Relaxed structures from a DFT study of an N vacancy near the interface of SiO2 on Si3N4

They can include metastable forms and reference structures, such as a clean host or a free molecule. Learned potentials proposed many of the starting structures, and made any amorphous part.

A periodic cell (H11N80O75Si97, charge -1), relaxed in r2SCAN:
263
Lattice="11.3 0 0 0 11.3 0 0.0291 0.0511 25.4063" pbc="T T T"
Si 1.177 8.011 0.021
Si 6.978 8.585 0.272
Si 3.416 9.971 0.349
O 6.777 10.177 0.264
O 10.447 10.535 0.31
O 9.076 5.85 0.356
N 1.876 6.501 0.362
N 10.838 7.85 0.461
Si 9.622 2.219 0.661
O 4.996 5.946 0.768
N 4.199 8.389 0.797
O 11.063 2.938 0.926
N 1.78 9.358 0.894
Si 5.468 10.88 0.935
Si 1.132 2.004 1.056
Si 6.107 4.812 1.07
N 8.272 3.065 1.2
Si 3.469 3.828 1.318
Si 10.061 6.606 1.396
N 6.128 1.062 1.463
O 2.548 2.526 1.639
N 5.075 3.534 1.717
N 9.217 0.845 1.794
Si 7.68 1.541 1.933
N 6.641 7.956 1.855
Si 10.581 11.094 1.865
N 11.246 5.497 1.994
Si 1.563 6.135 1.968
N 0.625 0.877 2.214
N 2.721 4.943 2.348
Si 5.038 8.482 2.328
N 7.122 5.249 2.411
Si 1.331 9.22 2.569
N 5.098 10.158 2.566
Si 5.475 2.127 2.676
Si 8.03 3.827 2.732
Si 3.619 11.078 2.743
N 10.974 9.754 2.844
Si 7.399 6.889 2.946
N 9.162 7.077 2.89
H 10.282 9.014 2.91
N 1.498 7.543 3.076
N 7.067 2.471 3.324
Si 10.981 4.597 3.428
H 3.446 7.333 3.531
N 4.303 1.291 3.647
N 2.379 10.121 3.591
N 0.877 3.41 3.74
N 9.479 3.829 3.685
N 4.413 7.584 3.688
Si 0.692 1.679 3.833
Si 2.382 4.237 3.862
H 9.667 1.69 3.974
N 10.445 1.275 4.46
Si 9.654 6.699 4.53
N 11.157 5.979 4.638
N 6.818 7.335 4.581
N 2.405 5.668 4.742
Si 1.329 6.914 4.72
N 1.94 1.128 4.916
N 3.406 3.519 5.032
Si 3.519 1.852 5.098
N 8.451 5.524 5.126
Si 5.225 7.219 5.141
Si 1.883 10.693 5.112
H 7.383 2.411 5.171
Si 9.021 3.968 5.404
N 0.309 10.396 5.696
Si 10.271 0.294 5.785
N 8.026 2.681 5.928
Si 7.778 6.808 5.922
N 9.252 7.761 5.851
Si 3.293 4.987 5.969
N 4.85 5.673 6.028
N 1.84 7.692 6.22
H 10.88 4.892 6.3
N 3.046 10.137 6.29
N 8.905 10.669 6.283
H 5.536 10.665 6.432
N 10.191 4.207 6.596
N 5.059 8.267 6.568
N 4.155 1.523 6.702
Si 3.345 8.518 6.807
Si 9.281 9.067 6.894
Si 4.266 11.124 6.983
N 10.718 0.848 7.324
N 2.265 5.168 7.39
Si 5.777 5.265 7.43
N 7.001 6.536 7.409
Si 0.345 10.633 7.39
Si 7.448 2.475 7.527
N 6.046 3.534 7.648
Si 1.813 6.791 7.746
N 7.69 9.149 7.765
Si 7.972 10.884 7.756
N 6.787 0.858 7.926
Si 6.322 8.121 7.855
N 10.742 9.282 7.97
Si 4.656 2.542 8.086
N 1.614 0.204 8.172
Si 10.242 3.778 8.21
N 0.577 3.15 8.284
N 3.153 7.683 8.339
Si 0.515 1.488 8.417
N 8.904 2.711 8.494
Si 1.944 4.058 8.639
N 4.209 10.84 8.72
N 3.254 3.086 8.898
N 4.894 5.534 8.859
N 0.575 6.953 8.961
Si 5.654 0.372 9.246
N 8.868 11.169 9.2
Si 0.228 8.605 9.312
Si 4.286 7.007 9.446
Si 2.589 10.963 9.448
N 5.61 8.136 9.476
Si 9.387 1.473 9.592
N 10.207 4.849 9.558
H 5.271 4.974 9.616
N 5.091 1.861 9.723
N 1.686 9.544 9.888
N 11.071 1.276 9.986
H 9.313 4.921 10.023
N 1.683 4.816 10.181
Si 0.224 5.73 10.201
N 6.458 10.649 10.313
Si 3.56 2.294 10.427
N 2.405 0.991 10.692
Si 8.044 11.182 10.686
Si 5.853 9.138 10.846
N 10.886 8.69 10.905
N 8.424 1.586 10.996
N 3.842 6.492 11.043
H 8.777 7.054 11.047
Si 0.64 0.868 11.382
Si 2.904 5.019 11.36
Si 1.156 9.216 11.48
N 3.66 3.479 11.725
N 11.143 6.246 11.843
Si 9.958 7.543 11.773
O 7.023 8.743 11.945
N 4.449 9.182 11.919
N 8.693 10.759 12.247
Si 3.746 7.642 12.32
N 0.928 10.68 12.295
N 2.017 8.013 12.417
Si 9.07 1.175 12.504
N 10.77 1.603 12.615
O 2.211 5.413 12.793
O 5.613 4.746 12.929
Si 1.128 6.611 12.942
Si 7.42 9.945 13.01
N 6.071 11.073 13.047
Si 4.528 3.548 13.257
N 9.608 8.17 13.329
Si 4.592 10.253 13.321
H 10.168 8.998 13.512
O 3.245 11.138 13.543
O 5.407 2.254 13.61
O 8.038 1.634 13.702
N 4.651 7.056 13.754
Si 1.681 10.753 13.817
Si 6.008 5.97 13.912
O 7.458 6.759 13.902
Si 6.5 1.149 13.975
Si 0.114 1.902 14.145
O 1.22 3.073 14.176
O 0.814 6.879 14.526
Si 8.41 7.954 14.53
O 0.893 0.568 14.648
O 3.611 3.763 14.628
O 1.504 9.428 14.698
N 7.558 9.449 14.661
N 4.832 9.551 14.906
O 10.28 2.246 15.225
Si 4.509 7.92 15.246
O 6.194 5.165 15.321
Si 2.255 3.296 15.418
O 6.376 0.534 15.49
Si 1.518 8.016 15.468
Si 6.27 10.192 15.644
O 3.041 7.617 15.831
O 9.12 7.775 15.97
O 2.433 1.878 16.244
O 5.629 7.404 16.331
O 1.523 4.365 16.452
Si 6.33 5.973 16.712
Si 10.252 2.022 16.821
O 10.499 5.787 16.827
O 0.82 8.232 16.901
O 8.751 1.584 17.15
Si 9.304 6.793 17.238
O 0.087 0.975 17.271
O 7.825 6.102 17.33
O 6.141 9.954 17.254
Si 1.695 0.903 17.374
Si 0.223 4.681 17.419
O 1.97 10.58 17.48
O 10.602 3.375 17.602
O 5.47 5.134 17.749
Si 1.22 9.26 18.11
O 4.688 2.802 18.38
Si 7.976 1.793 18.545
O 7.28 3.258 18.609
Si 5.832 10.774 18.628
O 6.835 0.706 18.686
O 2.264 1.584 18.735
O 9.67 7.512 18.656
O 11.087 9.716 18.724
O 4.378 0.171 18.771
Si 5.803 3.922 18.751
O 0.627 5.153 18.897
Si 3.829 1.656 19.143
O 2.098 8.424 19.212
Si 9.979 8.853 19.541
O 9.065 1.475 19.686
O 8.56 9.588 19.759
O 6.035 9.843 19.942
O 5.74 4.645 20.186
O 3.844 6.593 20.23
Si 0.759 5.006 20.506
Si 2.519 7.512 20.516
O 3.93 2.127 20.681
O 1.862 3.839 20.714
Si 7.379 9.847 20.86
O 1.329 6.471 20.954
O 10.61 8.734 21.038
Si 4.848 5.642 21.104
Si 8.978 0.987 21.231
O 10.665 4.564 21.267
Si 3.143 3.265 21.522
O 7.659 11.342 21.478
O 10.228 11.341 21.606
O 2.903 8.508 21.738
O 8.979 2.415 21.995
O 4.006 4.561 21.978
O 5.816 6.56 21.983
O 7.303 8.717 22.01
Si 10.844 9.939 22.138
O 1.113 10.276 22.343
Si 10.054 3.56 22.438
O 2.667 2.48 22.823
Si 6.834 7.42 22.9
O 11.303 2.696 22.963
Si 2.218 9.278 22.995
O 8.108 6.483 23.275
O 10.142 9.414 23.486
Si 1.407 2.956 23.69
O 9.327 4.318 23.667
O 1.451 4.639 23.753
O 1.336 8.19 23.82
O 3.703 6.555 23.976
O 3.208 9.97 24.059
Si 8.349 5.36 24.438
N 6.129 7.831 24.4
Si 2.564 5.528 24.577
H 9.581 1.772 24.694
O 1.48 1.868 24.894
O 6.921 4.797 25.007
Si 4.706 7.211 25.127
Si 10.005 9.174 25.081
O 3.354 4.238 25.172
O 8.553 8.556 25.311

A periodic cell (H11N80O75Si97, charge +1), relaxed in r2SCAN:
263
Lattice="11.3 0 0 0 11.3 0 0.0291 0.0511 25.4063" pbc="T T T"
Si 9.699 2.882 0.028
Si 6.952 8.524 0.19
N 1.82 6.481 0.328
O 6.654 10.105 0.301
O 9.03 5.868 0.415
N 10.764 7.871 0.423
Si 3.281 9.847 0.415
O 10.183 10.58 0.382
O 11.211 3.211 0.505
O 4.965 5.971 0.797
N 4.255 8.439 0.804
Si 0.986 2.003 0.942
N 1.692 9.314 0.854
Si 6.019 4.813 1.149
N 8.611 2.968 1.309
Si 3.381 3.729 1.313
Si 10.046 6.659 1.438
N 6.258 1.095 1.483
O 2.423 2.43 1.613
N 5.013 3.51 1.724
N 6.705 7.919 1.804
Si 6.698 10.797 1.763
Si 1.542 6.135 1.95
Si 7.822 1.596 2.008
N 11.215 5.533 2.009
Si 10.247 11.042 1.967
N 0.198 1.044 2.107
N 8.484 0.037 2.21
N 2.668 4.9 2.297
Si 5.131 8.448 2.333
N 7.131 5.244 2.399
Si 1.324 9.229 2.538
Si 5.543 2.147 2.638
N 5.415 10.106 2.735
Si 3.892 11 2.679
Si 8.105 3.885 2.766
N 10.996 9.774 2.845
N 9.164 7.107 2.909
Si 7.423 6.881 2.965
N 1.512 7.562 3.055
H 10.364 9.094 3.245
N 7.111 2.584 3.297
H 3.493 7.245 3.448
N 2.476 10.209 3.405
N 4.333 1.252 3.521
Si 10.982 4.661 3.474
N 4.432 7.562 3.642
N 0.842 3.442 3.728
N 9.502 3.882 3.746
Si 0.582 1.728 3.774
Si 2.36 4.239 3.836
H 9.602 1.877 4.186
N 10.367 1.273 4.437
N 11.167 6.027 4.65
Si 9.659 6.737 4.56
N 6.812 7.377 4.554
N 2.42 5.675 4.697
Si 1.355 6.934 4.714
N 1.919 1.15 4.751
N 3.427 3.514 4.945
Si 3.504 1.846 5.008
Si 1.912 10.726 5.001
N 8.429 5.577 5.102
Si 5.224 7.225 5.135
H 7.375 2.492 5.195
Si 9.01 4.044 5.459
N 0.345 10.415 5.612
Si 10.267 0.288 5.769
N 8.04 2.728 5.936
Si 3.306 4.982 5.93
Si 7.768 6.862 5.919
N 9.251 7.794 5.851
N 4.86 5.67 5.989
N 1.857 7.706 6.194
N 3.07 10.149 6.172
N 8.911 10.667 6.27
H 10.836 5.016 6.381
H 5.556 10.684 6.358
N 5.061 8.284 6.538
N 4.149 1.528 6.604
N 10.155 4.317 6.652
Si 3.349 8.537 6.781
Si 9.294 9.085 6.915
Si 4.282 11.131 6.912
N 10.752 0.84 7.279
N 2.272 5.164 7.341
Si 0.393 10.633 7.329
Si 5.776 5.271 7.415
N 6.989 6.555 7.389
Si 7.455 2.487 7.536
N 6.043 3.539 7.616
Si 1.827 6.79 7.726
Si 7.976 10.896 7.746
N 7.692 9.157 7.755
N 6.789 0.866 7.888
Si 6.32 8.138 7.857
N 10.784 9.29 7.924
Si 4.652 2.538 8.04
N 1.644 0.207 8.122
N 0.576 3.151 8.249
Si 10.245 3.791 8.24
N 3.163 7.693 8.306
Si 0.53 1.484 8.395
N 8.922 2.703 8.482
Si 1.948 4.059 8.608
N 4.219 10.838 8.644
N 3.252 3.077 8.849
N 4.886 5.544 8.832
N 0.58 6.95 8.926
Si 5.656 0.365 9.209
N 8.871 11.172 9.183
Si 0.249 8.61 9.29
Si 4.288 7.019 9.437
Si 2.603 10.964 9.415
N 5.608 8.15 9.463
Si 9.4 1.468 9.588
N 10.217 4.848 9.587
H 5.25 4.973 9.588
N 5.089 1.857 9.669
N 1.704 9.547 9.86
N 11.087 1.266 9.959
N 1.707 4.828 10.145
H 9.359 4.853 10.119
Si 0.243 5.738 10.196
N 6.458 10.656 10.287
Si 3.567 2.297 10.396
N 2.419 0.989 10.651
Si 8.043 11.189 10.677
Si 5.863 9.146 10.845
N 10.904 8.694 10.877
N 8.433 1.592 10.98
N 3.854 6.5 11.029
H 8.793 7.061 11.033
Si 2.92 5.022 11.341
Si 0.648 0.866 11.369
Si 1.175 9.218 11.461
N 3.67 3.476 11.697
N 11.164 6.258 11.829
Si 9.972 7.551 11.759
O 7.044 8.755 11.926
N 4.465 9.185 11.914
N 8.702 10.769 12.231
Si 3.762 7.645 12.317
N 0.945 10.683 12.274
N 2.031 8.018 12.404
Si 9.077 1.185 12.494
N 10.783 1.612 12.597
O 2.222 5.411 12.77
O 5.602 4.745 12.934
Si 1.145 6.614 12.933
Si 7.438 9.949 13.006
N 6.088 11.076 13.038
Si 4.519 3.545 13.256
N 9.625 8.174 13.318
Si 4.612 10.255 13.322
H 10.193 8.993 13.514
O 3.259 11.128 13.531
O 5.394 2.25 13.613
O 8.036 1.653 13.677
N 4.662 7.063 13.752
Si 1.694 10.752 13.802
Si 6.018 5.971 13.909
O 7.467 6.764 13.889
Si 6.504 1.157 13.967
Si 0.106 1.902 14.143
O 1.158 3.119 14.236
O 0.835 6.875 14.518
Si 8.427 7.951 14.521
O 0.926 0.587 14.623
O 3.584 3.763 14.617
O 1.492 9.433 14.688
N 7.58 9.451 14.656
N 4.857 9.56 14.91
O 10.238 2.158 15.215
Si 4.524 7.929 15.244
O 6.215 5.174 15.323
Si 2.242 3.309 15.441
O 6.4 0.539 15.484
Si 1.529 8.02 15.458
Si 6.298 10.198 15.646
O 3.053 7.636 15.826
O 9.136 7.764 15.963
O 2.443 1.88 16.243
O 5.637 7.413 16.337
O 1.536 4.358 16.527
Si 6.342 5.984 16.713
Si 10.247 1.974 16.812
O 10.51 5.79 16.864
O 0.836 8.225 16.9
O 8.771 1.501 17.208
Si 9.312 6.803 17.248
O 0.105 0.956 17.27
O 6.189 9.969 17.265
Si 1.712 0.892 17.356
Si 0.2 4.655 17.45
O 7.828 6.124 17.358
O 2.003 10.569 17.465
O 10.57 3.35 17.567
O 5.475 5.132 17.742
Si 1.242 9.26 18.094
O 4.702 2.761 18.339
Si 7.979 1.785 18.573
O 7.285 3.25 18.58
O 2.278 1.557 18.729
Si 5.801 3.896 18.709
O 9.692 7.529 18.67
O 11.118 9.736 18.717
Si 5.862 10.75 18.653
O 4.402 0.134 18.801
O 6.854 0.691 18.785
O 0.515 5.086 18.978
Si 3.845 1.627 19.118
O 2.09 8.421 19.23
Si 10.026 8.87 19.54
O 9.039 1.547 19.772
O 8.61 9.601 19.795
O 6.074 9.804 19.969
O 5.704 4.585 20.166
O 3.828 6.578 20.226
Si 2.517 7.511 20.521
Si 0.728 5.004 20.569
O 3.926 2.136 20.651
O 1.78 3.798 20.796
Si 7.417 9.801 20.881
O 1.326 6.463 20.987
O 10.679 8.792 21.046
Si 4.823 5.594 21.063
Si 8.969 0.976 21.276
O 10.63 4.6 21.445
Si 3.127 3.237 21.508
O 10.284 0.112 21.63
O 7.701 11.278 21.559
O 2.933 8.502 21.754
O 3.966 4.548 21.968
O 5.812 6.489 21.956
O 7.367 8.616 22.009
O 8.941 2.408 22.11
Si 10.919 10.005 22.128
O 1.191 10.334 22.372
Si 10.08 3.481 22.488
O 2.7 2.419 22.815
Si 6.839 7.324 22.856
O 11.299 2.621 23.035
Si 2.264 9.292 23.001
O 8.07 6.27 23.266
O 10.231 9.506 23.498
Si 1.455 2.869 23.697
O 1.457 4.565 23.738
O 1.345 8.2 23.788
O 3.678 6.527 23.993
O 9.364 4.069 24.061
O 3.267 9.936 24.131
N 6.113 7.747 24.359
Si 8.265 5.335 24.561
Si 2.539 5.48 24.569
H 9.583 1.641 24.77
O 1.5 1.703 24.849
O 6.903 4.669 25.129
Si 4.677 7.199 25.117
O 8.49 8.543 25.1
Si 9.94 9.217 25.05
O 3.338 4.195 25.176
Si 1.124 8.023 25.371

A periodic cell (H11N80O75Si97, charge +2, net moment 1 μB), relaxed in r2SCAN:
263
Lattice="11.3 0 0 0 11.3 0 0.0291 0.0511 25.4063" pbc="T T T"
O 8.518 8.764 0.006
O 6.451 10.127 0.144
Si 6.957 8.589 0.222
Si 3.414 9.738 0.151
O 9.044 5.927 0.349
N 1.891 6.496 0.325
O 10.586 10.582 0.292
N 10.844 7.895 0.451
Si 9.636 2.189 0.624
N 4.26 8.3 0.707
O 5.035 5.899 0.777
O 11.059 2.924 0.944
N 1.861 9.357 0.859
Si 5.337 10.88 1.014
Si 1.15 2.02 1.063
Si 6.15 4.763 1.062
N 8.269 3.003 1.192
Si 3.49 3.798 1.321
Si 10.072 6.634 1.374
N 6.113 0.98 1.551
O 2.599 2.473 1.68
N 9.236 0.793 1.791
N 5.093 3.494 1.757
N 6.661 7.95 1.836
Si 7.706 1.488 1.94
Si 1.583 6.137 1.928
Si 10.647 11.1 1.852
N 11.257 5.523 1.971
N 0.665 0.892 2.234
N 2.727 4.933 2.321
Si 5.027 8.324 2.264
N 7.155 5.221 2.41
Si 1.413 9.218 2.54
N 5.037 10.04 2.561
Si 5.519 2.117 2.724
Si 8.058 3.796 2.708
N 11.079 9.767 2.831
Si 7.436 6.871 2.918
N 9.183 7.076 2.903
H 10.397 9.022 2.925
N 1.557 7.559 3.038
N 7.108 2.436 3.332
Si 10.992 4.64 3.412
Si 3.926 10.908 3.399
H 3.58 7.018 3.514
N 2.425 10.183 3.609
N 0.878 3.445 3.738
N 9.486 3.867 3.671
N 4.459 7.493 3.665
N 4.381 1.215 3.784
H 9.664 1.522 3.847
Si 0.683 1.717 3.832
Si 2.391 4.257 3.845
N 10.436 1.322 4.464
Si 9.708 6.761 4.546
N 11.199 6.019 4.622
N 6.878 7.228 4.579
N 2.452 5.692 4.713
Si 1.381 6.946 4.696
N 1.929 1.168 4.929
N 3.429 3.537 4.998
Si 3.482 1.894 5.2
H 7.396 2.378 5.19
Si 5.269 7.165 5.153
Si 1.838 10.746 5.169
N 8.572 5.528 5.265
Si 9.051 3.9 5.375
N 0.286 10.411 5.702
Si 10.251 0.331 5.792
N 8.031 2.676 5.938
N 9.27 7.809 5.851
Si 3.309 5.006 5.966
N 4.876 5.659 6.032
Si 7.826 6.838 5.979
N 1.872 7.736 6.18
N 3.099 10.181 6.226
H 10.942 4.881 6.266
N 8.891 10.707 6.282
H 5.538 10.708 6.443
N 5.094 8.283 6.51
N 10.224 4.227 6.577
N 4.151 1.563 6.74
Si 3.38 8.539 6.775
Si 9.283 9.115 6.914
Si 4.276 11.164 7.022
N 10.723 0.896 7.304
N 2.263 5.197 7.358
N 7.008 6.562 7.426
Si 0.319 10.667 7.411
Si 5.79 5.279 7.461
Si 7.442 2.493 7.552
N 6.054 3.556 7.659
Si 1.823 6.833 7.727
N 7.693 9.177 7.758
Si 7.964 10.919 7.777
N 6.774 0.888 7.933
Si 6.331 8.151 7.876
N 10.729 9.314 7.969
Si 4.66 2.584 8.138
N 1.615 0.232 8.15
N 0.552 3.208 8.237
Si 10.217 3.831 8.247
N 3.18 7.713 8.297
Si 0.516 1.526 8.413
N 8.904 2.75 8.492
Si 1.946 4.109 8.637
N 4.2 10.863 8.729
N 3.233 3.112 8.898
N 4.887 5.558 8.861
N 0.582 6.985 8.922
N 8.876 11.21 9.198
Si 5.648 0.397 9.276
Si 0.224 8.631 9.315
N 10.18 4.934 9.536
Si 4.285 7.038 9.455
N 5.607 8.167 9.468
Si 2.571 10.99 9.461
Si 9.383 1.512 9.613
H 5.25 5.007 9.633
N 5.075 1.888 9.736
N 1.676 9.566 9.868
N 11.079 1.339 9.971
H 9.322 4.937 10.071
N 1.671 4.851 10.163
Si 0.223 5.783 10.197
N 6.47 10.662 10.297
Si 3.538 2.322 10.451
N 2.387 1.018 10.677
Si 8.048 11.206 10.7
N 10.878 8.709 10.891
Si 5.855 9.16 10.864
N 8.419 1.615 10.999
N 3.827 6.518 11.031
H 8.765 7.08 11.03
Si 0.623 0.896 11.399
Si 2.896 5.042 11.366
Si 1.15 9.235 11.478
N 3.641 3.503 11.724
N 11.133 6.276 11.822
Si 9.937 7.569 11.771
O 7.039 8.767 11.932
N 4.447 9.201 11.909
N 8.695 10.787 12.247
Si 3.742 7.663 12.327
N 0.925 10.704 12.276
N 2.007 8.027 12.393
Si 9.061 1.204 12.521
N 10.766 1.632 12.603
O 2.19 5.43 12.781
O 5.589 4.766 12.916
Si 1.115 6.632 12.937
Si 7.427 9.96 13.022
N 6.075 11.086 13.035
Si 4.519 3.566 13.273
N 9.593 8.189 13.322
Si 4.595 10.27 13.329
H 10.183 8.988 13.54
O 3.241 11.15 13.519
O 5.391 2.261 13.59
O 8.022 1.662 13.699
N 4.635 7.073 13.747
Si 1.681 10.767 13.811
Si 5.997 5.984 13.908
O 7.441 6.778 13.879
Si 6.486 1.165 13.978
Si 0.107 1.916 14.148
O 1.211 3.084 14.174
O 0.792 6.894 14.509
Si 8.399 7.955 14.531
O 0.883 0.576 14.63
O 3.597 3.777 14.627
O 1.496 9.431 14.665
N 7.557 9.459 14.662
N 4.83 9.562 14.904
O 10.255 2.224 15.213
Si 4.494 7.931 15.249
O 6.184 5.176 15.31
Si 2.246 3.294 15.424
O 6.364 0.542 15.486
Si 1.5 8.027 15.454
Si 6.27 10.2 15.65
O 3.021 7.631 15.821
O 9.118 7.763 15.958
O 2.436 1.866 16.227
O 5.611 7.406 16.328
O 1.504 4.347 16.459
Si 6.315 5.975 16.71
Si 10.239 1.985 16.81
O 10.487 5.774 16.829
O 0.782 8.244 16.871
O 8.756 1.5 17.154
Si 9.293 6.783 17.231
O 0.094 0.958 17.25
O 7.808 6.11 17.33
O 6.157 9.951 17.254
Si 1.7 0.89 17.358
Si 0.192 4.649 17.412
O 1.981 10.565 17.458
O 10.561 3.349 17.582
O 5.457 5.122 17.739
Si 1.223 9.25 18.08
O 4.689 2.771 18.36
Si 7.975 1.77 18.533
O 7.287 3.238 18.54
O 9.67 7.508 18.647
Si 5.833 10.756 18.631
O 6.833 0.69 18.731
O 2.266 1.565 18.723
Si 5.811 3.89 18.709
O 11.114 9.712 18.74
O 4.374 0.137 18.766
O 0.597 5.09 18.901
Si 3.832 1.626 19.121
O 2.106 8.366 19.149
Si 9.988 8.845 19.52
O 9.052 1.503 19.706
O 8.579 9.599 19.747
O 6.041 9.817 19.946
O 5.767 4.583 20.166
O 3.866 6.528 20.171
Si 2.529 7.433 20.422
Si 0.751 4.955 20.498
O 3.935 2.088 20.668
O 1.841 3.782 20.743
Si 7.394 9.836 20.838
O 1.345 6.418 20.926
O 10.604 8.725 21.036
Si 4.866 5.584 21.053
Si 8.973 0.982 21.231
O 10.67 4.536 21.307
Si 3.155 3.225 21.501
O 7.677 11.311 21.502
O 10.249 0.058 21.603
O 2.916 8.429 21.656
O 8.972 2.39 22.047
O 4.01 4.531 21.955
O 5.827 6.509 21.958
O 7.338 8.685 21.988
Si 10.852 9.947 22.094
O 1.136 10.251 22.314
Si 10.066 3.522 22.454
O 2.704 2.45 22.832
Si 6.883 7.364 22.817
Si 2.225 9.202 22.869
O 11.308 2.641 22.992
O 8.154 6.433 23.233
O 10.169 9.437 23.478
Si 1.427 2.913 23.665
O 9.386 4.275 23.739
O 1.46 4.596 23.771
O 1.353 8.173 23.785
O 3.74 6.484 23.949
O 3.307 9.828 23.927
Si 8.381 5.341 24.417
N 6.212 7.74 24.367
Si 2.581 5.481 24.551
H 9.6 1.716 24.672
O 1.519 1.868 24.92
O 6.959 4.756 25.012
Si 4.791 7.095 25.045
Si 10.04 9.252 25.061
O 3.387 4.213 25.185
Si 1.201 8.039 25.376
